Relaxed structures from a DFT study of interstitial H near the interface of amorphous HfO2 on amorphous InGaZn4O7

They can include metastable forms and reference structures, such as a clean host or a free molecule. Learned potentials proposed many of the starting structures, and made any amorphous part.

A periodic cell (Ga11HHf40In11O157Zn44, charge -1), relaxed in r2SCAN:
264
Lattice="11 0 0 0 11 0 0 0 26.5684" pbc="T T T"
O 4.395 8.646 0.181
O 10.964 7.119 0.575
O 2.972 6.501 0.677
In 1.431 2.521 0.869
O 6.796 8.969 0.896
O 9.723 9.494 0.87
Zn 0.175 10.771 1.045
Zn 7.348 7.102 1.104
O 6.182 5.543 1.314
Zn 5.91 1.793 1.407
O 1.325 4.493 1.499
Zn 2.858 8.372 1.473
O 5.163 10.983 1.524
O 1.853 9.958 1.568
In 7.998 10.514 1.58
O 10.844 1.564 2.037
Zn 4.434 6.013 1.972
Zn 3.328 0.067 2.17
Zn 10.169 7.93 2.187
O 7.794 1.435 2.333
O 2.611 1.859 2.492
Zn 5.545 9.138 2.468
O 5.387 3.236 2.562
O 8.893 4.119 2.69
Zn 6.914 4.359 2.699
Ga 9.292 2.355 2.793
O 8.426 7.252 2.783
O 4.26 7.8 2.891
Zn 1.478 5.182 3.245
O 3.463 5.42 3.625
O 7.048 9.948 3.569
Zn 0.983 1.837 3.729
In 3.734 3.211 3.737
O 0.111 6.503 3.667
O 10.258 9.171 3.915
O 3.99 10.59 4.024
In 9.036 5.71 4.128
Zn 5.795 0.231 4.371
O 9.958 1.875 4.53
O 1.719 3.525 4.458
Zn 8.204 8.688 4.453
O 7.077 4.884 4.626
Ga 3.638 7.053 4.602
O 2.196 8.348 4.578
Zn 10.141 10.935 4.729
Ga 0.406 7.954 4.772
O 5.034 2.061 5.028
O 1.263 0.291 5.096
Ga 2.737 10.03 5.172
Zn 6.367 3.362 5.484
O 8.268 7.198 5.672
O 5.048 7.377 5.734
Zn 1.037 4.691 5.929
O 10.036 4.96 5.871
Zn 9.557 3.067 6.119
Zn 6.525 6.14 6.115
O 8.89 10.388 6.107
O 2.365 6.09 6.28
O 6.009 10.844 6.376
Ga 1.177 1.354 6.643
O 0.085 7.937 6.575
O 7.764 2.42 6.736
Zn 4.672 1.299 6.761
Zn 5.359 8.988 6.759
Ga 7.686 0.501 6.939
O 0.455 2.999 6.93
O 5.337 4.495 6.881
O 3.297 9.495 6.885
In 9.455 6.582 7.335
O 2.849 1.13 7.39
Zn 10.202 9.568 7.379
Zn 3.701 5.301 7.484
Zn 1.982 7.657 7.557
O 0.083 0.314 7.703
O 7.609 5.535 7.974
In 6.563 3.657 8.429
O 6.339 8.344 8.355
O 5.223 2.009 8.5
Ga 2.66 10.461 8.464
Zn 0.639 3.888 8.726
O 10.676 5.567 8.73
O 9.396 8.388 8.745
O 7.696 0.27 8.75
O 3.484 6.898 8.846
O 1.441 9.099 8.819
O 2.602 4.143 8.883
Zn 3.313 2.357 9.215
Ga 0.23 0.932 9.445
Zn 4.628 8.349 9.474
Zn 5.737 0.544 9.634
In 6.73 6.459 9.629
O 4.189 10.247 9.591
O 2.036 0.78 9.821
O 10.654 2.603 9.801
In 7.699 9.339 9.803
O 5.338 4.886 10.031
In 10.95 8.945 10.324
Zn 8.25 1.354 10.425
O 7.353 3.123 10.404
O 10.101 10.877 10.382
In 3.281 5.507 10.454
Ga 10.277 5.919 10.468
O 8.43 6.124 10.883
O 6.042 7.995 10.869
O 4.07 2.086 11.043
O 0.548 7.105 11.054
O 6.894 10.975 11.097
Zn 5.563 3.346 11.382
O 8.938 8.857 11.483
In 3.33 10.973 11.528
Zn 8.4 4.275 11.642
O 10.405 4.554 11.721
Zn 10.732 2.628 11.766
O 1.588 9.777 11.899
O 2.277 4.574 12.063
O 3.712 6.891 12.068
Zn 2.064 7.94 12.185
Zn 9.393 10.628 12.243
O 9.045 1.597 12.277
Zn 2.698 2.641 12.39
Zn 8.321 7.405 12.582
Ga 5.159 7.931 12.613
O 4.724 9.733 12.588
O 0.981 1.804 12.926
Zn 6.392 10.76 12.965
Zn 0.52 5.438 13.099
O 5.11 3.995 13.178
O 6.565 7.005 13.411
O 3.655 0.9 13.455
O 8.144 4.091 13.55
Zn 3.442 5.075 13.614
Zn 1.043 10.819 13.668
O 6.494 1.609 13.76
O 1.409 7.074 13.765
O 10.203 9.927 13.83
Ga 8.236 2.257 13.865
O 9.556 6.663 13.914
Zn 6.46 5.078 13.966
O 7.25 9.553 14.251
O 2.888 3.163 14.401
Zn 10.791 8.102 14.404
O 10.866 4.242 14.621
Zn 4.036 10.203 14.582
Hf 4.752 2.205 14.674
O 4.54 8.167 14.694
O 2.152 9.6 14.86
Hf 1.063 2.646 14.989
O 9.312 1.501 15.145
Hf 9.258 5.25 15.378
O 3.114 5.678 15.431
Hf 8.802 10.283 15.379
O 1.036 0.773 15.49
Hf 2.571 7.624 15.464
Hf 6.519 7.836 15.544
O 7.239 5.877 15.608
O 4.717 0.638 16
O 5.038 3.698 16.058
O 8.157 3.732 16.209
O 0.682 7.609 16.197
O 8.458 8.323 16.182
O 7.46 0.441 16.412
O 10.423 9.77 16.443
O 1.668 3.282 16.804
Hf 1.41 10.307 16.865
O 5.378 6.602 17.014
O 5.866 9.104 17.009
Hf 3.281 4.537 17.125
Hf 8.59 2.023 17.212
O 9.773 5.949 17.2
O 2.923 8.789 17.175
Hf 6.541 4.739 17.378
Hf 10.171 7.973 17.501
Hf 5.834 0.066 17.63
O 10.145 0.928 17.801
O 2.072 0.768 17.982
O 2.936 6.211 18.247
Hf 4.457 7.916 18.21
O 10.108 3.395 18.304
O 7.221 2.995 18.399
O 4.827 4.279 18.484
Hf 0.797 2.169 18.617
O 0.407 9.429 18.617
O 7.604 5.846 18.735
O 7.612 0.465 18.843
O 8.866 8.763 18.942
O 4.743 9.885 18.965
O 5.094 1.488 19.186
O 2.288 3.8 19.165
Hf 9.417 5.071 19.24
O 0.341 6.937 19.335
Hf 9.605 10.743 19.443
H 0.311 0.573 19.517
O 5.666 7.481 19.836
Hf 1.844 5.673 20.047
Hf 4.157 3.223 20.069
Hf 7.218 2.007 20.296
Hf 7.688 7.827 20.29
Hf 1.087 8.754 20.371
O 2.819 7.585 20.525
O 2.391 10.318 20.544
Hf 4.349 10.98 20.543
O 8.517 3.761 20.574
O 9.105 1.252 20.672
O 0.74 2.274 20.702
O 10.873 4.765 20.764
O 8.966 6.504 20.912
O 5.857 3.384 21.111
O 3.571 5.008 21.136
O 10.878 10.281 21.135
O 3.329 1.663 21.189
O 8.317 9.583 21.328
O 6.199 0.5 21.369
Hf 10.014 2.821 21.616
Hf 4.703 7.411 21.655
Hf 1.546 0.725 21.81
O 4.7 9.469 21.902
O 10.949 7.976 22.104
O 6.703 7.999 22.18
O 1.437 5.988 22.29
Hf 10.21 5.946 22.446
O 5.7 5.876 22.647
O 7.847 2.462 22.687
Hf 6.579 10.069 22.724
O 10.833 1.216 22.944
Hf 6.594 4.071 22.917
Hf 9.834 9.829 22.855
O 1.703 9.703 23.012
O 1.829 3.385 23.112
Hf 3.067 4.793 23.137
O 10.33 3.99 23.258
O 8.26 5.503 23.375
O 3.565 7.278 23.352
Hf 1.53 7.714 23.495
O 4.681 3.507 23.643
O 8.275 10.871 23.618
O 2.325 1.029 23.76
O 8.832 8.231 23.795
Hf 7.092 7.064 24.089
O 5.728 0.585 24.213
Hf 0.581 2.493 24.494
O 10.971 6.704 24.519
O 6.018 8.871 24.525
Hf 7.765 1.53 24.668
O 10.797 9.634 24.723
Hf 4.052 1.92 24.83
Zn 9.172 4.149 24.929
O 2.491 5.707 24.891
O 7.224 3.624 24.951
Hf 1.845 10.441 24.977
O 9.553 2.107 25.121
O 5.591 6.127 25.269
O 2.167 8.432 25.311
Hf 3.926 7.208 25.487
O 3.664 0.036 25.733
O 2.429 2.876 25.662
Hf 9.852 8.078 25.656
O 0.018 4.09 25.801
O 8.195 6.962 25.908
O 0.815 0.865 26.055
Hf 5.556 10.202 26.053
Zn 5.924 4.407 26.241
O 7.268 0.412 26.337
O 5.165 2.592 26.337
Hf 1.118 5.654 26.421

A periodic cell (Ga11HHf40In11O157Zn44, charge -1), relaxed in r2SCAN:
264
Lattice="11 0 0 0 11 0 0 0 26.5684" pbc="T T T"
O 4.38 8.625 0.13
O 10.943 7.127 0.556
O 2.942 6.479 0.658
In 1.47 2.521 0.872
O 6.772 8.972 0.903
O 9.706 9.504 0.882
Zn 7.332 7.11 1.107
Zn 0.141 10.79 1.081
O 6.167 5.552 1.335
Zn 5.901 1.799 1.427
Zn 2.847 8.37 1.428
O 1.268 4.488 1.481
O 1.85 9.968 1.503
O 5.168 10.98 1.54
In 7.976 10.522 1.581
Zn 4.411 6.025 1.959
O 10.857 1.579 2.056
Zn 3.323 0.06 2.157
Zn 10.155 7.928 2.175
O 7.797 1.441 2.342
O 2.626 1.861 2.496
Zn 5.534 9.143 2.486
O 5.419 3.224 2.625
O 8.899 4.127 2.693
Zn 6.924 4.373 2.706
Ga 9.295 2.363 2.797
O 8.416 7.255 2.787
O 4.231 7.811 2.869
Zn 1.465 5.181 3.223
O 3.448 5.427 3.613
O 7.039 9.951 3.578
Zn 0.985 1.843 3.738
O 0.108 6.512 3.66
In 3.736 3.219 3.751
O 10.254 9.18 3.913
O 3.981 10.587 4.019
In 9.041 5.714 4.131
Zn 5.785 0.237 4.375
Zn 8.2 8.685 4.447
O 9.954 1.881 4.539
O 1.716 3.534 4.451
O 7.091 4.88 4.639
Ga 3.629 7.061 4.589
O 2.189 8.354 4.585
Zn 10.13 10.942 4.73
Ga 0.398 7.962 4.77
O 5.018 2.056 5.049
O 1.263 0.296 5.105
Ga 2.736 10.034 5.178
Zn 6.359 3.358 5.475
O 8.271 7.202 5.675
O 5.05 7.383 5.71
Zn 1.04 4.694 5.929
O 10.043 4.963 5.872
Zn 9.555 3.071 6.122
Zn 6.524 6.141 6.108
O 8.891 10.393 6.117
O 2.368 6.091 6.284
O 6.01 10.84 6.38
O 0.082 7.94 6.575
Ga 1.173 1.351 6.655
O 7.763 2.42 6.743
Zn 4.671 1.286 6.776
Zn 5.363 8.983 6.754
O 0.458 3 6.934
O 5.343 4.502 6.88
O 3.303 9.497 6.889
Ga 7.683 0.5 6.951
In 9.461 6.58 7.334
O 2.846 1.129 7.406
Zn 10.198 9.568 7.381
Zn 3.705 5.299 7.484
Zn 1.986 7.659 7.555
O 0.082 0.311 7.718
O 7.622 5.528 7.967
In 6.58 3.649 8.419
O 6.344 8.34 8.352
O 5.233 2.011 8.501
Ga 2.667 10.458 8.475
Zn 0.644 3.883 8.731
O 10.682 5.564 8.729
O 7.694 0.266 8.762
O 3.496 6.902 8.845
O 9.397 8.39 8.757
O 1.445 9.097 8.819
O 2.608 4.145 8.887
Zn 3.319 2.357 9.211
Ga 0.235 0.925 9.46
Zn 4.638 8.356 9.474
In 6.736 6.458 9.611
O 4.197 10.25 9.598
Zn 5.74 0.559 9.657
O 2.042 0.776 9.837
O 10.666 2.598 9.815
In 7.7 9.343 9.815
O 5.351 4.886 10.023
In 10.951 8.946 10.323
O 7.372 3.108 10.402
O 10.096 10.884 10.406
Zn 8.277 1.343 10.452
In 3.296 5.514 10.452
Ga 10.284 5.912 10.468
O 8.432 6.109 10.872
O 6.062 7.992 10.867
O 4.096 2.081 11.028
O 0.55 7.103 11.052
O 6.904 10.985 11.116
Zn 5.583 3.351 11.369
O 8.945 8.859 11.502
In 3.328 10.971 11.542
Zn 8.415 4.256 11.638
O 10.416 4.54 11.714
Zn 10.755 2.615 11.783
O 1.569 9.773 11.881
O 2.294 4.582 12.06
O 3.712 6.903 12.072
Zn 2.055 7.94 12.188
O 9.076 1.583 12.327
Zn 9.397 10.611 12.281
Zn 2.75 2.651 12.376
Zn 8.304 7.377 12.546
Ga 5.167 7.938 12.605
O 4.719 9.729 12.575
O 1.032 1.794 12.925
Zn 6.367 10.79 12.974
Zn 0.566 5.411 13.072
O 5.135 4.009 13.157
O 6.566 7.009 13.413
O 3.742 0.92 13.456
O 8.166 4.079 13.55
Zn 3.462 5.077 13.629
Zn 1.034 10.827 13.642
O 6.54 1.62 13.812
O 9.559 6.623 13.846
O 1.385 7.07 13.772
Ga 8.279 2.255 13.921
O 10.198 9.93 13.903
Zn 6.467 5.072 13.979
Zn 10.736 8.074 14.348
O 7.17 9.585 14.289
O 2.94 3.174 14.351
O 10.935 4.211 14.606
Zn 4.074 10.252 14.61
Hf 4.798 2.239 14.706
O 4.541 8.169 14.687
O 2.196 9.64 14.767
Hf 1.137 2.634 14.98
O 9.367 1.516 15.212
Hf 9.268 5.203 15.298
O 3.091 5.718 15.44
Hf 2.607 7.679 15.401
Hf 8.746 10.293 15.413
O 0.998 0.764 15.494
Hf 6.527 7.825 15.541
O 7.257 5.861 15.601
O 4.758 0.686 16.034
O 5.092 3.775 16.044
O 8.476 8.305 16.105
O 8.195 3.713 16.213
O 0.653 7.941 16.155
O 7.536 0.481 16.527
O 10.211 9.962 16.716
O 1.896 3.225 16.776
Hf 1.279 10.171 16.773
O 9.794 5.976 17.041
O 5.401 6.587 17.016
O 5.898 9.12 17.005
O 2.956 8.797 17.099
Hf 3.353 4.673 17.189
Hf 8.774 2.055 17.274
Hf 6.604 4.706 17.374
Hf 10.123 7.945 17.519
Hf 5.858 0.085 17.678
O 1.841 0.526 17.989
O 10.304 3.485 18.093
Hf 4.482 7.959 18.178
O 10.2 1.028 18.343
O 2.994 6.358 18.301
O 7.291 2.918 18.352
Hf 1.078 2.252 18.526
O 4.87 4.27 18.507
O 7.705 5.845 18.724
O 0.431 9.242 18.672
O 8.765 8.672 18.922
O 7.547 0.329 18.975
H 2.985 2.015 19.03
O 4.731 9.906 18.99
O 2.208 4.078 19.111
Hf 9.591 5.072 19.155
O 0.131 6.67 19.155
O 5.235 1.485 19.276
Hf 9.361 10.632 19.57
O 5.613 7.414 19.836
Hf 4.041 3.222 20.041
Hf 1.762 5.772 20.085
Hf 7.184 2.031 20.337
Hf 7.661 7.658 20.26
O 8.637 3.661 20.431
O 0.705 2.057 20.547
Hf 1.154 8.964 20.457
Hf 4.427 0.035 20.601
O 2.436 10.468 20.604
O 2.72 7.629 20.659
O 10.922 4.697 20.786
O 8.985 1.15 20.861
O 8.965 6.409 20.954
O 5.835 3.406 21.11
O 10.882 10.434 21.064
O 3.478 4.972 21.196
O 8.363 9.518 21.307
O 3.473 1.701 21.408
O 6.239 0.497 21.465
Hf 10.036 2.759 21.559
Hf 4.683 7.402 21.678
Hf 1.643 0.847 21.921
O 4.741 9.454 21.896
O 10.964 8.032 22.048
O 6.719 7.951 22.146
O 1.369 5.958 22.342
Hf 10.186 5.9 22.477
O 7.8 2.533 22.702
O 5.687 5.893 22.673
Hf 6.658 9.987 22.698
Hf 9.899 9.912 22.845
O 1.674 3.204 22.94
Hf 6.465 4.057 22.943
O 10.83 1.17 22.982
O 1.641 9.761 23.013
Hf 2.888 4.651 23.126
O 10.261 3.944 23.223
O 8.242 5.492 23.443
O 3.552 7.345 23.374
Hf 1.52 7.731 23.465
O 8.283 10.897 23.588
O 4.572 3.506 23.671
O 8.816 8.289 23.791
O 2.339 1.024 23.881
Hf 7.095 7.069 24.104
O 5.688 0.645 24.29
Hf 0.476 2.486 24.532
O 10.938 6.743 24.485
O 6.063 8.91 24.502
Hf 7.72 1.531 24.643
O 10.771 9.691 24.746
O 2.435 5.694 24.844
Hf 4.042 1.903 24.89
Zn 9.076 4.166 24.898
O 7.129 3.588 24.983
Hf 1.817 10.441 25.043
O 9.503 2.112 25.15
O 5.586 6.144 25.286
O 2.115 8.421 25.305
Hf 3.888 7.171 25.465
O 2.341 2.965 25.603
Hf 9.834 8.109 25.638
O 10.921 4.147 25.75
O 3.639 0.042 25.82
O 8.184 6.991 25.917
O 0.786 0.893 26.094
Hf 5.546 10.201 26.055
O 7.252 0.422 26.343
Zn 5.879 4.417 26.272
O 5.038 2.647 26.44
Hf 1.071 5.648 26.397

A periodic cell (Ga11HHf40In11O157Zn44, net moment 1 μB), relaxed in r2SCAN:
264
Lattice="11 0 0 0 11 0 0 0 26.5684" pbc="T T T"
O 4.377 8.625 0.161
O 10.947 7.125 0.56
O 2.946 6.485 0.67
In 1.449 2.524 0.839
O 6.767 8.967 0.922
O 9.71 9.503 0.868
Zn 0.151 10.792 1.042
Zn 7.333 7.108 1.109
O 6.168 5.551 1.329
Zn 5.902 1.791 1.425
O 1.284 4.487 1.479
Zn 2.841 8.371 1.451
O 1.843 9.967 1.514
O 5.154 10.981 1.54
In 7.98 10.511 1.589
O 10.84 1.58 2.021
Zn 4.412 6.011 1.972
Zn 3.311 0.066 2.159
Zn 10.154 7.929 2.181
O 7.786 1.437 2.326
O 2.604 1.865 2.475
Zn 5.526 9.145 2.498
O 5.371 3.237 2.575
O 8.873 4.121 2.692
Zn 6.897 4.358 2.71
Ga 9.284 2.359 2.784
O 8.412 7.256 2.789
O 4.234 7.803 2.881
Zn 1.455 5.171 3.232
O 3.438 5.423 3.626
O 7.031 9.954 3.59
Zn 0.97 1.836 3.713
In 3.716 3.21 3.745
O 0.093 6.496 3.665
O 10.242 9.166 3.917
O 3.969 10.581 4.018
In 9.018 5.707 4.13
Zn 5.768 0.226 4.392
Zn 8.187 8.677 4.45
O 9.942 1.87 4.522
O 1.699 3.52 4.456
O 7.059 4.879 4.639
Ga 3.627 7.062 4.588
O 2.176 8.34 4.588
Zn 10.121 10.932 4.722
Ga 0.385 7.945 4.775
O 5.012 2.055 5.042
O 1.25 0.293 5.09
Ga 2.717 10.027 5.171
Zn 6.349 3.355 5.492
O 8.24 7.194 5.683
O 5.024 7.376 5.743
Zn 1.009 4.677 5.934
O 10.009 4.949 5.874
Zn 9.531 3.055 6.111
Zn 6.499 6.133 6.121
O 8.874 10.393 6.112
O 2.329 6.072 6.306
O 5.982 10.838 6.405
Ga 1.159 1.345 6.641
O 0.057 7.928 6.578
O 7.74 2.415 6.748
Zn 4.651 1.308 6.78
Zn 5.34 8.976 6.784
Ga 7.667 0.498 6.942
O 0.424 2.981 6.939
O 5.317 4.486 6.896
O 3.277 9.492 6.887
In 9.426 6.564 7.335
O 2.829 1.13 7.401
Zn 10.164 9.549 7.37
Zn 3.673 5.281 7.483
Zn 1.959 7.639 7.555
O 0.103 0.265 7.707
O 7.577 5.543 8.012
In 6.542 3.66 8.448
O 6.319 8.344 8.407
O 5.194 2.01 8.536
Ga 2.632 10.45 8.454
Zn 0.605 3.863 8.74
O 10.661 5.561 8.725
O 7.689 0.257 8.756
O 9.386 8.369 8.762
O 2.571 4.136 8.906
O 3.487 6.895 8.854
O 1.46 9.057 8.851
Zn 3.287 2.352 9.229
Ga 0.197 0.899 9.443
Zn 4.601 8.356 9.506
Zn 5.74 0.501 9.592
O 4.164 10.252 9.597
In 6.69 6.468 9.673
O 2.008 0.77 9.823
O 10.623 2.564 9.813
In 7.708 9.325 9.834
O 5.315 4.882 10.069
In 10.944 8.901 10.316
Zn 8.227 1.339 10.423
O 7.318 3.103 10.423
In 3.267 5.525 10.447
O 10.092 10.821 10.383
Ga 10.243 5.908 10.454
O 8.4 6.114 10.908
O 5.985 8.015 10.935
O 3.994 2.091 11.104
O 0.524 7.072 11.099
O 6.867 10.947 11.088
Zn 5.532 3.332 11.405
O 8.925 8.818 11.528
In 3.279 10.988 11.495
Zn 8.399 4.246 11.633
O 10.396 4.524 11.669
Zn 10.712 2.599 11.79
O 1.574 9.788 11.921
O 2.286 4.606 12.07
O 3.695 6.898 12.125
Zn 2.049 7.961 12.217
O 9.031 1.535 12.253
Zn 9.437 10.584 12.261
Zn 2.6 2.68 12.378
Zn 8.338 7.34 12.627
Ga 5.133 7.954 12.686
O 4.669 9.815 12.658
O 0.944 1.803 12.999
Zn 0.56 5.453 13.007
Zn 6.418 10.736 12.951
O 5.151 4.011 13.213
O 3.612 0.884 13.533
O 8.191 4.029 13.546
O 6.553 6.986 13.458
Zn 3.501 5.119 13.571
O 6.462 1.583 13.737
Zn 1.033 10.812 13.706
Ga 8.216 2.196 13.834
O 1.387 7.101 13.798
O 10.22 9.853 13.865
Zn 6.55 5.049 14.011
O 9.529 6.556 13.986
O 2.939 3.032 14.329
O 7.199 9.527 14.278
Zn 10.719 8.015 14.42
O 0.005 4.302 14.487
Hf 4.812 2.274 14.733
O 4.536 8.178 14.706
Zn 4.074 10.191 14.692
O 2.179 9.61 14.876
O 9.289 1.355 15.049
Hf 1.001 2.653 15.134
Hf 9.372 5.074 15.444
O 3.145 5.695 15.385
Hf 8.797 10.241 15.368
O 1.028 0.733 15.523
Hf 2.552 7.647 15.455
Hf 6.581 7.799 15.543
O 7.353 5.857 15.656
O 4.79 0.652 16.006
O 8.082 3.619 16.138
O 5.176 3.76 16.053
O 0.647 7.729 16.24
O 8.506 8.265 16.164
O 7.573 0.433 16.514
O 10.319 9.884 16.592
O 10.65 2.944 16.744
O 2.148 3.241 16.745
Hf 1.344 10.274 16.903
O 5.374 6.553 16.976
O 5.915 9.094 16.992
Hf 3.486 4.692 17.144
Hf 8.829 1.994 17.164
O 2.918 8.81 17.19
O 9.783 5.818 17.316
Hf 6.662 4.762 17.368
Hf 10.157 7.94 17.582
Hf 5.896 0.079 17.653
O 1.978 0.744 18.046
Hf 4.5 7.951 18.169
O 10.215 1.042 18.328
O 3.022 6.308 18.294
Hf 0.938 2.37 18.356
O 4.983 4.274 18.498
O 7.776 3.282 18.551
O 0.308 9.495 18.681
O 7.54 6.012 18.797
O 7.59 0.526 18.948
O 8.742 8.762 18.901
O 4.78 9.913 18.938
H 10.243 3.35 19.102
O 2.321 3.902 19.139
O 5.158 1.548 19.156
O 0.431 7.071 19.33
Hf 9.167 4.957 19.411
Hf 9.417 10.661 19.59
O 5.599 7.508 19.845
Hf 4.185 3.266 20.076
Hf 1.832 5.751 20.071
Hf 7.631 7.779 20.268
O 0.831 2.01 20.442
Hf 1.092 8.814 20.395
Hf 4.397 0.002 20.526
Hf 7.255 2.045 20.466
O 2.441 10.354 20.525
O 10.917 4.834 20.724
O 2.774 7.604 20.665
O 9.096 1.284 20.835
O 8.53 3.803 20.93
O 8.962 6.484 20.903
O 5.873 3.486 21.087
O 10.897 10.389 21.084
O 3.428 1.69 21.207
O 3.556 5.015 21.169
O 8.365 9.597 21.282
O 6.216 0.481 21.365
Hf 10.287 2.808 21.473
Hf 4.681 7.437 21.691
Hf 1.657 0.731 21.831
O 4.695 9.501 21.911
O 10.95 8.013 22.077
O 6.716 8.04 22.162
O 1.41 5.968 22.328
Hf 10.199 5.931 22.475
O 5.728 5.928 22.649
O 7.5 2.328 22.748
Hf 9.869 9.861 22.848
Hf 6.572 10.077 22.76
O 10.901 1.254 22.876
O 1.752 3.283 22.922
Hf 6.578 4.098 22.961
O 1.682 9.738 22.997
Hf 2.977 4.716 23.128
O 10.329 3.96 23.186
O 8.276 5.507 23.422
O 3.564 7.305 23.384
Hf 1.536 7.73 23.472
O 4.642 3.52 23.645
O 8.287 10.864 23.617
O 2.38 1.018 23.789
O 8.849 8.248 23.768
Hf 7.098 7.091 24.091
O 5.698 0.54 24.237
Hf 0.552 2.494 24.468
O 10.963 6.724 24.494
O 6.031 8.875 24.526
Hf 7.726 1.526 24.669
O 10.793 9.677 24.722
Hf 4.069 1.911 24.847
Zn 9.166 4.149 24.899
O 2.469 5.681 24.871
O 9.549 2.095 25.039
O 7.235 3.635 24.986
Hf 1.852 10.448 25.003
O 5.6 6.128 25.269
O 2.145 8.428 25.299
Hf 3.912 7.172 25.483
O 2.41 2.923 25.59
Hf 9.851 8.106 25.645
O 10.991 4.107 25.748
O 3.651 0.054 25.794
O 8.184 7.021 25.91
O 0.809 0.892 26.043
Hf 5.54 10.189 26.077
O 7.25 0.398 26.342
Zn 5.933 4.417 26.264
O 5.165 2.601 26.352
Hf 1.095 5.657 26.407
